Relaxed surfaces of FeGa2Co5 (P4/mmm)

Miller indices refer to the conventional cell with roughly a = 4.0 Å, c = 5.7 Å. A slab's termination, or an adsorbate's site, needn't be the most stable one. Unless it was free, the lattice is the bulk crystal's, which may come from another functional.

A (100) slab (15 Co, 3 Fe and 6 Ga atoms, net moment 29.2 μB), relaxed in RPBE with the first 12 atoms held:
24
Lattice="4.0774 0 0 0 5.7686 0 0 0 24.3334" pbc="T T F"
Ga 0 2.884 5.598
Fe 0 0 5.885
Co 2.039 1.47 5.914
Co 2.039 4.298 5.914
Co 0 1.471 7.833
Co 2.039 2.884 7.839
Co 0 4.297 7.833
Ga 2.039 0 7.887
Fe 0 0 9.897
Co 2.039 1.45 9.897
Ga 0 2.884 9.897
Co 2.039 4.318 9.897
Ga 2.039 0 11.926
Co 0 1.445 11.917
Co 0 4.323 11.917
Co 2.039 2.884 11.956
Ga 0 2.884 13.924
Fe 0 0 13.994
Co 2.039 1.421 13.989
Co 2.039 4.348 13.989
Co 0 1.47 15.927
Co 2.039 2.884 15.897
Co 0 4.299 15.927
Ga 2.039 0 16.195

A (100) slab with O added as an adsorbate (30 Co, 6 Fe, 12 Ga and 1 O atoms, net moment 57.8 μB), relaxed in RPBE with the first 24 atoms held:
49
Lattice="4.0774 5.7686 0 -4.0774 5.7686 0 0 0 24.3334" pbc="T T F"
Ga -2.039 5.769 5.637
Ga 2.039 5.769 5.637
Co 0 1.469 5.896
Co -2.039 2.884 5.929
Co 2.039 2.884 5.929
Co 0 4.3 5.896
Co 0 7.238 5.896
Co 0 10.068 5.896
Fe 0 0 7.83
Co -2.039 4.344 7.841
Co 2.039 4.344 7.841
Fe 0 5.769 7.83
Co -2.039 7.194 7.841
Co 2.039 7.194 7.841
Ga 0 2.884 7.894
Ga 0 8.653 7.894
Co 0 1.45 9.897
Co -2.039 2.884 9.897
Co 2.039 2.884 9.897
Co 0 4.318 9.897
Ga -2.039 5.769 9.897
Ga 2.039 5.769 9.897
Co 0 7.219 9.897
Co 0 10.087 9.897
Ga -0.003 2.878 11.933
Co -2.039 4.319 11.917
Co 2.032 4.315 11.931
Fe 0.003 5.769 11.933
Fe 4.075 5.769 11.948
Co -2.039 7.219 11.917
Co 2.032 7.222 11.931
Ga -0.003 8.659 11.933
Ga -2.032 5.769 13.917
Ga 2.057 5.769 13.942
Co 0.015 1.462 14.008
Co -2.034 2.89 13.969
Co -0.008 4.312 13.988
Co -0.008 7.225 13.988
Co -2.034 8.647 13.969
Co 0.015 10.076 14.008
Co 2.04 4.276 15.894
Co 2.04 7.261 15.894
Co -2.061 4.338 15.973
Fe 0.071 5.769 15.96
Fe 3.994 5.769 16.041
Co -2.061 7.199 15.973
Ga -0.022 2.935 16.169
Ga -0.022 8.602 16.169
O -2.552 5.769 17.097

A (100) slab with O added as an adsorbate (30 Co, 6 Fe, 12 Ga and 1 O atoms, net moment 58 μB), relaxed in RPBE with the first 24 atoms held:
49
Lattice="4.0774 5.7686 0 -4.0774 5.7686 0 0 0 24.3334" pbc="T T F"
Ga -2.039 5.769 5.637
Ga 2.039 5.769 5.637
Co 0 1.469 5.896
Co -2.039 2.884 5.929
Co 2.039 2.884 5.929
Co 0 4.3 5.896
Co 0 7.238 5.896
Co 0 10.068 5.896
Fe 0 0 7.83
Co -2.039 4.344 7.841
Co 2.039 4.344 7.841
Fe 0 5.769 7.83
Co -2.039 7.194 7.841
Co 2.039 7.194 7.841
Ga 0 2.884 7.894
Ga 0 8.653 7.894
Co 0 1.45 9.897
Co -2.039 2.884 9.897
Co 2.039 2.884 9.897
Co 0 4.318 9.897
Ga -2.039 5.769 9.897
Ga 2.039 5.769 9.897
Co 0 7.219 9.897
Co 0 10.087 9.897
Ga 0 2.884 11.94
Co -2.039 4.313 11.92
Co 2.039 4.319 11.919
Fe -4.076 5.769 11.94
Fe -0.001 5.769 11.94
Co -2.039 7.224 11.92
Co 2.039 7.219 11.919
Ga 0 8.653 11.94
Ga -2.039 5.769 13.916
Ga 2.039 5.769 13.927
Co 0.015 1.45 14.006
Co 2.039 2.908 13.968
Co -0.015 4.319 14.006
Co -0.015 7.218 14.006
Co 2.039 8.629 13.968
Co 0.015 10.087 14.006
Co -2.039 4.201 15.94
Co 2.039 4.343 15.904
Co 2.039 7.194 15.904
Co -2.039 7.336 15.94
Fe -4.059 5.769 16.042
Fe -0.019 5.769 16.042
Ga 0 2.884 16.176
Ga 0 8.653 16.176
O -2.039 5.768 16.967

A (100) slab with O added as an adsorbate (30 Co, 6 Fe, 12 Ga and 1 O atoms, net moment 57.9 μB), relaxed in RPBE with the first 24 atoms held:
49
Lattice="4.0774 5.7686 0 -4.0774 5.7686 0 0 0 24.3334" pbc="T T F"
Ga 0 2.884 5.598
Ga 0 8.653 5.598
Fe 0 0 5.885
Co -2.039 4.298 5.914
Co 2.039 4.298 5.914
Fe 0 5.769 5.885
Co -2.039 7.239 5.914
Co 2.039 7.239 5.914
Co 0 1.471 7.833
Co -2.039 2.884 7.839
Co 2.039 2.884 7.839
Co 0 4.297 7.833
Co 0 7.24 7.833
Co 0 10.066 7.833
Ga -2.039 5.769 7.887
Ga 2.039 5.769 7.887
Fe 0 0 9.897
Ga 0 2.884 9.897
Co -2.039 4.318 9.897
Co 2.039 4.318 9.897
Fe 0 5.769 9.897
Co -2.039 7.219 9.897
Co 2.039 7.219 9.897
Ga 0 8.653 9.897
Co 0.001 1.444 11.917
Co -2.038 2.884 11.939
Co 0.001 4.325 11.917
Ga -2.034 5.779 11.928
Ga 2.043 5.758 11.928
Co 0.009 7.206 11.925
Co 0.009 10.1 11.925
Co -2.037 8.653 11.959
Ga -0.009 2.884 13.918
Ga -0.018 8.653 13.924
Co -2.038 4.335 13.974
Co 2.029 4.333 14.006
Fe -0.006 5.763 13.981
Fe 4.071 5.774 13.981
Co -2.048 7.204 14.006
Co 2.04 7.203 13.974
Co 0.006 7.215 15.909
Co 1.965 8.653 15.911
Co 0.006 10.091 15.909
Co 0.031 1.491 15.983
Co 0.031 4.278 15.983
Co -1.967 8.653 16.022
Ga -2.007 5.713 16.137
Ga 2.07 5.824 16.137
O 0.575 2.884 17.12

A (100) slab (30 Co, 6 Fe and 12 Ga atoms, net moment 57.9 μB), relaxed in RPBE with the first 24 atoms held:
48
Lattice="4.0774 5.7686 0 -4.0774 5.7686 0 0 0 24.3334" pbc="T T F"
Ga -2.039 5.769 5.637
Ga 2.039 5.769 5.637
Co 0 1.469 5.896
Co -2.039 2.884 5.929
Co 2.039 2.884 5.929
Co 0 4.3 5.896
Co 0 7.238 5.896
Co 0 10.068 5.896
Fe 0 0 7.83
Co -2.039 4.344 7.841
Co 2.039 4.344 7.841
Fe 0 5.769 7.83
Co -2.039 7.194 7.841
Co 2.039 7.194 7.841
Ga 0 2.884 7.894
Ga 0 8.653 7.894
Co 0 1.45 9.897
Co -2.039 2.884 9.897
Co 2.039 2.884 9.897
Co 0 4.318 9.897
Ga -2.039 5.769 9.897
Ga 2.039 5.769 9.897
Co 0 7.219 9.897
Co 0 10.087 9.897
Fe 0 0 11.944
Ga 0 2.884 11.93
Co -2.04 4.318 11.923
Co 2.039 4.318 11.923
Fe 0 5.769 11.944
Co -2.04 7.219 11.923
Co 2.039 7.219 11.923
Ga 0 8.653 11.93
Ga -2.038 5.769 13.936
Ga 2.039 5.769 13.936
Co 0 1.47 13.996
Co -2.038 2.884 13.988
Co 2.04 2.885 13.988
Co 0 4.297 13.997
Co 0 7.24 13.997
Co 0 10.067 13.996
Fe 0 0 15.947
Co -2.038 4.297 15.91
Co 2.036 4.297 15.911
Fe -0.001 5.769 15.946
Co -2.038 7.24 15.91
Co 2.036 7.24 15.911
Ga -0.002 2.883 16.229
Ga -0.002 8.654 16.229
